Relaxed surfaces of Ga3InZn14O20 (Pm)

Miller indices refer to the conventional cell with roughly a = 5.6 Å, b = 3.2 Å, c = 24.3 Å, beta = 94.4°. A slab's termination, or an adsorbate's site, needn't be the most stable one. Unless it was free, the lattice is the bulk crystal's, which may come from another functional.

A (103) slab (9 Ga, 3 In, 60 O and 42 Zn atoms), relaxed in r2SCAN with the first 46 atoms held:
114
Lattice="3.2337 0 0 0 30.5851 0 0 0 27.8106" pbc="T T F"
O 1.617 15.058 11.42
O 1.617 27.462 11.4
Zn 1.617 2.693 11.499
O 0 10.205 11.612
O 0 6.995 11.726
Zn 0 19.336 11.667
Zn 0 16.143 11.756
O 0 25.313 11.917
Zn 0 0.06 12.307
O 1.617 4.356 12.562
Ga 1.617 13.483 12.626
O 1.617 1.126 12.704
Zn 1.617 10.26 12.743
O 1.617 22.633 12.654
Ga 0 27.173 12.678
O 1.617 19.401 12.797
Zn 0 23.703 13.048
O 0 14.047 13.368
O 0 29.032 13.439
Zn 0 7.617 13.602
O 0 16.761 13.634
Zn 0 4.425 13.69
O 1.617 11.906 13.835
O 1.617 8.698 13.94
Zn 1.617 21.068 13.858
Zn 1.617 17.841 13.99
O 1.617 26.883 13.957
Zn 1.617 1.78 14.578
O 0 6.056 14.804
Ga 0 15.19 14.844
O 0 2.868 14.88
O 0 24.301 14.92
In 1.617 28.879 14.898
Zn 0 11.967 14.967
O 0 21.111 14.997
Zn 1.617 25.393 15.22
O 1.617 15.758 15.586
O 1.617 0.287 15.842
Zn 1.617 9.33 15.81
Zn 1.617 6.103 15.941
O 1.617 18.468 15.863
O 0 13.615 16.055
Zn 0 22.746 16.109
O 0 10.406 16.168
Zn 0 19.553 16.198
O 0 28.723 16.359
O 1.677 8.309 7.031
O 3.019 22.161 7.617
Zn 0.103 16.944 7.706
O 0.777 18.762 8.038
Zn 1.642 6.894 8.21
Zn 0.191 20.495 8.245
Zn 3.217 27.249 8.195
O 1.617 1.809 8.323
Ga 1.631 9.631 8.261
O 1.746 16.159 8.291
O 1.6 28.062 8.404
O 0.015 10.586 8.712
Ga 3.195 23.49 8.751
O 3.206 25.409 8.948
Zn 1.621 3.561 8.999
Zn 0.001 1.173 9.125
O 0.039 13.414 9.218
O 1.619 5.393 9.275
Zn 1.658 14.387 9.421
Zn 1.636 17.881 9.553
O 1.615 8.37 9.661
O 1.568 23.447 9.798
Zn 1.612 29.063 10.117
Ga 0.019 11.824 10.243
O 0 2.811 10.414
O 0.015 20.82 10.368
O 3.229 30.129 10.364
In 1.606 25.523 10.509
O 3.207 17.72 10.614
Zn 3.233 8.568 10.655
Zn 1.633 21.778 10.898
Zn 1.616 5.9 11.214
O 1.635 12.293 11.151
Zn 3.194 3.643 16.637
Ga 0.001 0.043 17.042
O 1.541 7.763 16.997
Zn 1.619 13.565 17.14
Ga 1.621 16.909 17.077
O 1.651 26.07 17.062
O 1.618 22.787 17.182
O 1.555 4.636 17.278
O 0.142 1.917 17.553
Zn 0.035 27.043 17.571
O 0.004 17.305 17.936
Zn 3.181 7.489 17.976
Zn 0.054 10.876 18.118
O 0.003 20.18 18.101
O 1.625 15.215 18.238
O 1.666 11.972 18.444
Zn 1.629 24.529 18.36
Zn 1.62 21.344 18.484
O 1.821 30.577 18.506
In 1.82 2.139 18.95
Zn 1.007 5.087 19.276
O 0.137 9.187 19.334
Zn 0.009 15.442 19.257
Ga 0.003 18.749 19.314
O 0.012 24.454 19.337
O 0.099 27.934 19.297
Zn 1.711 28.808 19.296
O 2.409 6.469 19.517
O 0.34 3.356 19.8
Zn 1.728 8.314 19.87
Zn 1.638 13.153 20.02
O 1.62 18.359 20.01
O 1.625 21.874 20.328
Zn 0.008 22.847 20.312
O 0.022 13.947 20.49

A (211) slab (15 Ga, 5 In, 100 O and 70 Zn atoms), relaxed in r2SCAN with the first 82 atoms held:
190
Lattice="8.5552 0 0 1.2507 24.5108 0 0 0 26.2472" pbc="T T F"
O 7.955 4.003 11.113
O 1.232 6.66 11.139
Ga 4.903 11.317 11.102
Zn 6.736 13.971 11.127
O 1.843 18.598 11.076
O 3.676 21.214 11.096
O 4.215 1.363 11.36
Zn 7.956 5.957 11.396
Zn 1.235 8.607 11.422
O 4.904 13.283 11.386
O 6.734 15.919 11.406
Ga 2.444 0.303 11.637
Zn 1.863 21.833 11.565
Zn 4.277 3.284 11.709
O 1.236 11.224 11.801
O 7.961 9.205 11.87
Zn 4.905 16.513 11.853
Zn 6.739 19.162 11.878
O 1.924 23.757 11.914
O 4.907 18.463 12.136
O 2.464 3.907 12.179
O 4.297 6.524 12.199
Ga 7.959 11.169 12.151
Zn 1.238 13.821 12.177
O 6.74 21.118 12.161
O 7.958 13.136 12.433
Zn 2.461 5.845 12.455
Zn 4.294 8.469 12.476
O 1.239 15.77 12.459
O 7.418 1.191 12.577
Zn 4.887 21.669 12.574
In 5.5 0.151 12.684
Zn 7.363 3.145 12.795
O 4.292 11.067 12.848
O 4.831 23.627 12.792
O 2.457 9.052 12.912
Zn 7.957 16.349 12.894
Zn 1.234 18.972 12.915
O 5.511 3.701 13.209
O 7.343 6.358 13.234
Ga 2.458 11.015 13.197
Zn 4.291 13.669 13.222
O 7.954 18.296 13.171
O 1.231 20.913 13.191
O 1.771 1.061 13.456
Zn 5.512 5.655 13.492
Zn 7.345 8.305 13.517
O 2.459 12.981 13.481
O 4.29 15.618 13.501
Ga 0 0.002 13.732
Zn 7.974 21.531 13.661
Zn 1.832 2.982 13.804
O 7.347 10.922 13.896
Zn 2.46 16.212 13.948
O 5.516 8.903 13.965
Zn 4.294 18.86 13.974
O 8.035 23.455 14.009
Ga 5.515 10.867 14.246
O 2.463 18.161 14.232
O 8.574 3.605 14.274
O 1.852 6.223 14.294
Zn 7.348 13.519 14.272
O 4.295 20.817 14.256
O 5.514 12.834 14.528
Zn 8.572 5.543 14.55
Zn 1.85 8.167 14.572
O 7.349 15.468 14.554
O 4.974 0.889 14.672
Zn 2.442 21.367 14.669
In 4.306 24.36 14.78
Zn 4.919 2.844 14.89
O 1.848 10.765 14.943
O 2.387 23.325 14.887
O 8.567 8.75 15.007
Zn 5.512 16.047 14.989
Zn 7.345 18.67 15.01
O 3.066 3.4 15.304
O 4.898 6.056 15.329
Ga 8.569 10.713 15.292
Zn 1.846 13.367 15.317
O 5.509 17.994 15.266
O 7.342 20.611 15.286
O 0.957 1.698 7.257
Zn 0.415 3.366 7.773
O 7.456 4.39 8.016
O 0.631 7.191 7.991
Zn 5.957 14.75 8.151
O 4.086 14.809 8.193
O 6.238 16.636 8.231
Zn 7.693 6.189 8.438
Zn 8.925 8.987 8.424
In 2.168 0.874 8.548
O 4.055 1.748 8.492
O 7.251 9.868 8.575
O 0.674 12.026 8.687
Zn 4.317 16.762 8.71
Zn 3.635 3.596 8.879
O 4.197 18.698 8.936
Zn 5.934 19.367 8.945
O 1.882 4.299 8.96
Ga 7.464 11.646 9.019
O 6.111 21.3 9.011
O 3.673 7.218 9.146
O 7.074 13.492 9.053
Zn 9.17 14.033 9.117
Zn 1.954 6.413 9.18
O 9.143 15.886 9.393
O 6.718 1.659 9.53
Zn 3.612 9.11 9.51
Zn 6.698 3.605 9.594
Ga 5.066 0.815 9.74
O 1.68 9.538 9.711
O 3.728 11.206 9.673
Zn 7.468 16.75 9.658
Zn 4.598 22.105 9.684
O 4.275 23.993 9.833
O 6.792 6.845 10.046
Ga 1.927 11.523 9.979
Zn 3.728 14.201 9.975
O 7.427 18.751 10.045
O 4.922 4.272 10.105
Zn 9.126 19.614 10.087
O 9.222 21.488 10.101
Zn 4.897 6.32 10.287
Zn 6.779 8.861 10.27
Zn 7.374 21.894 10.339
O 2.008 13.418 10.425
O 1.339 1.498 10.49
O 3.63 16.151 10.514
In 7.988 0.49 10.658
Zn 1.239 3.538 10.69
Zn 1.781 16.578 10.708
Zn 3.677 19.167 10.717
O 7.276 23.906 10.67
O 6.761 11.394 10.763
O 5.012 9.301 10.897
O 7.891 0.771 15.497
Zn 3.088 5.369 15.588
O 8.543 12.659 15.602
O 1.835 15.341 15.629
Zn 4.891 8.13 15.69
Zn 5.547 21.16 15.714
Ga 7.399 24.116 15.658
Zn 7.854 2.678 15.944
O 4.842 10.55 15.967
O 3.023 8.534 16.132
Zn 8.564 15.876 16.101
Zn 1.803 18.494 16.077
O 5.607 23.188 16.054
Zn 6.172 5.091 16.347
O 1.769 20.508 16.324
O 6.077 3.249 16.361
O 7.918 5.892 16.436
Zn 4.88 13.163 16.45
O 8.522 17.869 16.4
Ga 3.034 10.788 16.469
O 3.065 12.636 16.599
Zn 7.833 7.837 16.701
O 4.934 15.138 16.718
O 2.497 0.574 16.831
Zn 2.241 2.483 16.761
Zn 3.198 15.95 16.826
Zn 8.537 21.183 16.779
In 1.7 23.992 16.812
O 8.35 23.158 16.943
O 6.123 8.572 17.231
O 8.122 10.544 17.172
Zn 4.861 18.41 17.2
Ga 6.161 10.401 17.323
Zn 7.673 13.083 17.285
O 3.069 17.757 17.315
O 0.573 3.023 17.386
Zn 0.718 4.892 17.408
O 2.468 5.567 17.431
Zn 2.326 7.417 17.476
O 4.965 20.423 17.457
Zn 3.162 20.941 17.525
O 7.926 14.889 17.665
Ga 4.637 23.616 17.736
O 6.069 12.162 17.782
Zn 6.339 15.829 17.903
O 2.966 22.801 17.923
Zn 7.623 18.606 17.985
Ga 0.891 9.734 18.135
O 0.606 7.983 18.209
O 2.499 10.384 18.2
O 6.121 17.588 18.419
O 7.87 20.405 18.416
Zn 6.405 21.501 18.646
O 5.72 23.145 19.038
